Relaxed structures from a DFT study of these cases:
- bulk tetragonal (P4mm) KNbO3; stress-free
- bulk rock-salt TiN; stress-free
- a shorted capacitor of tetragonal (P4mm) KNbO3 (001) between TiN(001) electrodes; 17 cation planes thick, ending in NbO2, rock-salt TiN strained to fit the film, abrupt single-domain model

They can include metastable forms, forms that only their symmetry keeps from distorting, and reference structures, such as a clean host or a free molecule. Many lattices were held, and may come from another functional. Learned potentials proposed many of the starting structures, and made any amorphous part.

A periodic stack of film and electrode (8 K, 10 N, 9 Nb, 26 O and 10 Ti atoms), relaxed in r2SCAN+rVV10 with its third lattice vector free:
63
Lattice="3.9696 0 0 0 3.9696 0 0 0 45.5176" pbc="T T T"
O 1.985 0 1.876
O 0 1.985 1.876
Nb 1.985 1.985 2.068
O 1.985 1.985 3.915
K 0 0 4.033
O 1.985 0 5.968
O 0 1.985 5.968
Nb 1.985 1.985 6.137
O 1.985 1.985 7.995
K 0 0 8.095
O 1.985 0 10.038
O 0 1.985 10.038
Nb 1.985 1.985 10.193
O 1.985 1.985 12.058
K 0 0 12.152
O 1.985 0 14.094
O 0 1.985 14.094
Nb 1.985 1.985 14.237
O 1.985 1.985 16.112
K 0 0 16.194
O 1.985 0 18.141
O 0 1.985 18.141
Nb 1.985 1.985 18.268
K 0 0 20.23
O 1.985 1.985 20.157
O 1.985 0 22.181
O 0 1.985 22.181
Nb 1.985 1.985 22.28
K 0 0 24.242
O 1.985 1.985 24.194
O 1.985 0 26.212
O 0 1.985 26.212
Nb 1.985 1.985 26.266
K 0 0 28.222
O 1.985 1.985 28.218
Nb 1.985 1.985 30.236
O 1.985 0 30.263
O 0 1.985 30.263
Ti 1.985 0 32.323
Ti 0 1.985 32.323
N 1.985 1.985 32.428
N 0 0 32.526
Ti 1.985 1.985 34.455
N 1.985 0 34.612
N 0 1.985 34.612
Ti 0 0 34.699
N 0 0 36.787
Ti 1.985 0 36.805
Ti 0 1.985 36.805
N 1.985 1.985 36.767
Ti 0 0 38.87
N 1.985 0 38.966
N 0 1.985 38.966
Ti 1.985 1.985 39.08
N 0 0 41.017
Ti 1.985 0 41.139
Ti 0 1.985 41.139
N 1.985 1.985 41.22
O 1.985 0 43.252
O 0 1.985 43.252
Nb 1.985 1.985 43.489
O 1.985 1.985 45.334
K 0 0 45.486
